Relaxed surfaces of ScInTe3 (Cmc21)

Miller indices refer to the conventional cell with roughly a = 4.3 Å, b = 22.8 Å, c = 7.1 Å. A slab's termination, or an adsorbate's site, needn't be the most stable one. Unless it was free, the lattice is the bulk crystal's, which may come from another functional.

A (131) slab (8 In, 8 Sc and 24 Te atoms), relaxed in r2SCAN+rVV10 with the first 13 atoms held:
40
Lattice="8.2608 0 0 3.3276 12.2185 0 0 0 28.9446" pbc="T T F"
Te 2.949 2.341 11.828
Sc 9.367 7.307 13.077
In 4.751 8.383 13.288
In 6.663 1.634 13.991
Te 5.447 4.16 14.438
Te 7.831 12.126 14.46
Sc 3.018 2.444 14.729
Te 7.08 8.053 14.702
Te 9.578 4.873 14.796
Te 2.592 9.035 14.954
Te 0.731 0.695 15.099
Sc 7.149 5.662 16.348
In 2.532 6.737 16.559
Te 9.644 7.75 7.765
Te 9.173 3.661 7.94
Te 5.559 8.104 8.028
In 3.032 5.517 8.401
Te 5.367 3.994 8.462
Sc 7.463 5.935 8.497
Sc 3.248 8.579 9.808
In 7.004 9.146 10.16
In 8.895 3.307 10.718
Te 6.798 1.528 11.143
Te 7.555 5.848 11.321
Te 9.389 9.756 11.371
Te 4.853 10.484 11.375
Sc 5.278 3.961 11.479
Te 3.457 6.338 11.524
In 7.787 12.126 17.362
Te 3.227 2.528 17.639
Sc 0.748 0.797 17.901
Te 4.911 6.628 17.901
Te 7.379 3.292 17.997
Te 5.571 10.674 18.075
Te 8.608 7.436 18.163
Te 10.147 11.398 18.514
Sc 4.879 4.21 19.385
In 8.569 5.164 19.908
Te 2.74 4.703 21.151
Te 6.361 5.053 21.596

A (131) slab (8 In, 8 Sc and 24 Te atoms), relaxed in r2SCAN+rVV10 with the first 13 atoms held:
40
Lattice="8.2608 0 0 3.3276 12.2185 0 0 0 28.9446" pbc="T T F"
Te 2.949 2.341 11.828
Sc 9.367 7.307 13.077
In 4.751 8.383 13.288
In 6.663 1.634 13.991
Te 5.447 4.16 14.438
Te 7.831 12.126 14.46
Sc 3.018 2.444 14.729
Te 7.08 8.053 14.702
Te 9.578 4.873 14.796
Te 2.592 9.035 14.954
Te 0.731 0.695 15.099
Sc 7.149 5.662 16.348
In 2.532 6.737 16.559
Te 9.762 7.691 7.689
Te 9.11 3.629 7.952
Te 5.666 8.205 8.034
Te 5.365 4.023 8.442
In 2.981 5.421 8.454
Sc 7.466 5.966 8.492
Sc 3.26 8.588 9.777
In 6.967 9.262 10.227
In 8.879 3.302 10.752
Te 6.774 1.53 11.14
Te 7.565 5.849 11.312
Te 9.404 9.762 11.352
Te 4.778 10.526 11.4
Sc 5.273 3.968 11.498
Te 3.464 6.349 11.498
In 7.786 12.131 17.366
Te 3.245 2.537 17.626
Sc 0.751 0.831 17.904
Te 4.915 6.649 17.891
Te 7.342 3.279 17.98
Te 5.561 10.697 18.096
Te 8.608 7.411 18.165
Te 10.173 11.368 18.451
Sc 4.877 4.25 19.412
In 8.557 5.114 19.91
Te 2.7 4.615 21.132
Te 6.363 5.145 21.58

A (133) slab (24 In, 24 Sc and 72 Te atoms), relaxed in r2SCAN+rVV10 with the first 42 atoms held:
120
Lattice="14.6577 0 0 -3.4054 22.6901 0 0 0 26.8108" pbc="T T F"
Sc 3.58 6.419 11.42
Sc 9.206 17.764 11.42
Te 0.961 5.158 12.111
Te 6.587 16.503 12.111
In 3.854 1.803 12.212
Te 2.743 9.13 12.233
In 9.48 13.148 12.212
Te 8.369 20.475 12.233
Te 8.289 4.39 12.329
Te -0.742 15.735 12.329
Sc 10.909 2.954 12.403
Sc 1.877 14.299 12.403
Te 6.321 0.51 12.533
Te 11.947 11.855 12.533
Te 13.448 1.563 12.615
In 0.276 7.862 12.638
Te 4.417 12.908 12.615
In 5.902 19.207 12.638
Te 9.87 8.277 12.856
Te 0.838 19.622 12.856
Sc 7.33 6.982 13.405
Sc -1.701 18.327 13.405
Te 4.711 5.721 14.096
Te 10.337 17.066 14.096
In 7.604 2.365 14.197
Te 6.493 9.693 14.218
In -1.427 13.71 14.197
Te -2.538 21.038 14.218
Te 12.04 4.953 14.314
Te 3.009 16.298 14.314
Sc 0.002 3.517 14.388
Sc 5.628 14.862 14.388
Te 10.072 1.073 14.518
Te 1.04 12.418 14.518
Te 2.541 2.126 14.6
In 4.026 8.425 14.623
Te 8.167 13.471 14.6
In 9.652 19.77 14.623
Te -1.037 8.84 14.841
Te 4.589 20.185 14.841
Sc 11.081 7.545 15.391
Sc 2.05 18.89 15.391
Te -1.713 15.296 7.802
Te 12.597 0.858 7.922
In 2.876 13.225 7.937
Te 8.202 3.792 7.972
Te 1.086 3.48 8.232
Te 9.753 8.195 8.249
Te 11.274 11.905 8.338
Te 6.439 14.542 8.292
Te 0.932 18.338 8.254
Te 5.747 0.642 8.369
Te 4.095 10.818 8.527
In 10.736 2.7 8.817
Te 8.243 18.266 8.841
Sc 3.396 1.934 8.855
Te 2.568 7.082 8.919
Sc 8.901 13.137 8.878
Sc 0.94 15.327 8.874
In 8.052 6.289 9.175
In -1.545 17.628 9.205
Sc 0.21 5.871 9.513
Sc 5.875 17.155 9.499
In -0.222 1.58 9.928
In 5.601 12.488 10.11
Te 4.731 19.838 10.111
Te -0.915 8.561 10.164
Te 0.693 12.769 10.213
Sc 12.566 13.546 10.179
Sc 7.096 2.217 10.257
Te 12.068 4.774 10.284
Te 10.114 15.174 10.434
Te 3.218 15.968 10.413
Te 4.645 3.881 10.463
In 11.18 7.526 10.504
Te 2.201 0.065 10.567
Te 8.046 11.199 10.714
In 2.276 18.696 10.695
Te 9.652 0.982 10.757
Te 6.203 7.617 10.787
Te 11.71 19.188 10.869
Te -0.411 17.404 15.765
Te 10.679 10.467 15.942
Te 8.38 6.722 16.144
Te 6.843 16.861 16.22
In 11.111 3.022 16.269
Te 1.219 5.449 16.35
In 7.976 10.921 16.321
In 2.039 14.422 16.286
Sc 9.514 15.521 16.381
Te 13.596 1.588 16.503
Sc 3.872 4.054 16.534
Te 0.956 21.521 16.45
Te 6.254 2.407 16.592
Te 4.591 13.043 16.606
Te 11.945 14.061 16.602
In -1.431 20 16.611
Te 8.531 20.41 17.038
Sc 5.96 8.165 17.108
Te 3.105 9.053 17.133
Sc 0.292 8.098 17.219
Sc 5.885 19.519 17.236
Sc 7.603 4.57 17.742
In 0.767 3.073 17.832
In 6.354 14.679 17.878
Te 12.308 6.932 18.029
Sc -1.535 16.227 18.042
Te 3.312 18.077 17.965
In 12.13 9.676 18.175
In 2.895 20.77 18.279
Te 5.231 5.842 18.538
Te 10.014 3.629 18.703
Te 6.968 10.18 18.727
Te -0.044 10.525 18.692
Te 0.854 14.942 18.709
Te 5.276 21.892 18.692
Te 3.125 2.393 18.799
Te 8.806 14.055 18.855
Te 10.341 16.822 18.877
Te -2.288 18.943 19.039

A (010) slab (4 In, 4 Sc and 12 Te atoms), relaxed in r2SCAN+rVV10 with the first 12 atoms held:
20
Lattice="4.2809 0 0 0 7.0651 0 0 0 34.1893" pbc="T T F"
Te 2.14 5.072 11.239
Te 0 1.54 12.036
Sc 2.14 7.062 13.438
In 0 2.961 14.494
Te 0 5.684 14.834
Te 2.14 1.733 15.825
Te 2.14 5.266 18.365
Te 0 2.151 19.355
In 0 6.493 19.695
Sc 2.14 3.529 20.751
Te 0 5.072 22.153
Te 2.14 1.54 22.951
Te 0 5.29 7.468
Te 2.14 2.165 8.422
In 2.14 6.517 8.799
Sc 0 3.529 9.828
Sc 0 7.062 24.361
In 2.14 2.984 25.39
Te 2.14 5.697 25.767
Te 0 1.758 26.721

A (010) slab with CO added as an adsorbate (1 C, 4 In, 1 O, 4 Sc and 12 Te atoms), relaxed in r2SCAN+rVV10 with the first 10 atoms held:
22
Lattice="4.2809 7.0651 0 -4.2809 7.0651 0 0 0 23.2746" pbc="T T F"
Te 0 5.283 6.22
Te 0 12.348 6.22
Te -2.14 9.218 7.168
Te 2.14 9.218 7.168
In -2.14 6.504 7.558
In 2.14 6.504 7.558
Sc 0 3.516 8.578
Sc 0 10.581 8.578
Te -2.14 5.056 9.996
Te 2.14 5.056 9.996
Te -0.001 1.515 10.778
Te -0.001 8.583 10.782
Sc -2.141 7.045 12.203
Sc 2.138 7.046 12.203
In -0.003 2.94 13.224
In -0.003 10.003 13.231
Te -0.001 5.653 13.568
Te -0.002 12.719 13.56
Te -2.146 8.798 14.58
Te 2.14 8.799 14.581
O -0.065 11.493 17.333
C -0.035 10.37 17.421
